Relaxed point defects in Sc3C4 (P4/mnc)

Each is one defect in a periodic cell, named by the atoms that it adds and removes. Nearby atoms may have rearranged, and its site needn't be the most stable one. Unless it was free, the lattice is the bulk crystal's, which may come from another functional.

One interstitial N atom (C40NSc30), relaxed in r2SCAN with the lattice free:
71
Lattice="0.0131 0.0108 15.168 7.4838 -0.0061 -15.1615 0.0178 7.4985 15.1734" pbc="T T T"
Sc 5.216 0.708 -7.584
Sc 5.927 2.951 -5.432
C 5.19 0.709 -4.97
C 4.877 1.141 -3.743
C 4.522 1.477 -2.496
C 6.122 4.493 -2.522
Sc 6.847 2.177 -2.153
Sc 2.172 0.806 -2.139
Sc 4.529 1.481 0.011
Sc 6.089 4.499 0.016
C 2.321 0.778 0.052
C 6.732 2.279 0.064
C 3.771 3.748 0.651
Sc 2.188 0.751 2.2
Sc 6.772 2.156 2.206
C 0.027 0.005 2.418
C 4.505 1.455 2.582
C 6.059 4.47 2.564
Sc 3.772 3.747 2.876
C 4.895 1.114 3.812
C 1.153 2.63 3.796
C 6.387 4.868 3.793
Sc 0.02 0.003 4.751
C 5.216 0.718 5.044
C 0.739 2.288 5.012
C 6.795 5.204 5.016
C 3.769 3.747 5.185
Sc 3.023 1.582 5.417
Sc 5.907 2.994 5.409
Sc 4.521 5.891 5.439
Sc 0.738 2.235 7.494
C 6.008 2.955 7.545
C 1.495 4.554 7.544
C 2.999 1.442 7.558
Sc 3.76 3.732 7.591
Sc 6.792 5.198 7.624
C 4.555 6.01 7.596
C 7.494 7.431 8.253
C 0.734 2.226 9.62
Sc 2.99 1.58 9.76
Sc 1.597 4.405 9.812
Sc 4.521 5.871 9.766
C 3.794 3.728 9.938
C 6.767 5.139 10.126
C 2.322 6.721 10.15
Sc 0.029 0.017 10.432
C 0.809 2.265 10.963
C 6.441 4.842 11.388
C 2.657 6.381 11.397
C 1.5 3.147 11.849
Sc 3.743 3.76 12.346
C 3.066 6.078 12.637
Sc 0.84 5.305 13.032
Sc 5.406 6.764 13.021
N 1.513 3.017 13.188
C 3.868 3.799 14.553
C 0.839 5.25 15.237
Sc 3.075 6.057 15.201
C 5.275 6.723 15.2
Sc 0.051 7.488 15.2
Sc 1.513 3.028 15.256
Sc 0.797 5.365 17.379
Sc 5.395 6.76 17.366
C 1.504 3.046 17.744
C 3.079 6.055 17.73
C 2.684 6.376 18.963
C 2.338 6.774 20.187
Sc 1.63 4.51 20.584
C 0.033 7.499 22.137
Sc 2.302 6.742 22.791
C 0.069 7.496 28.028
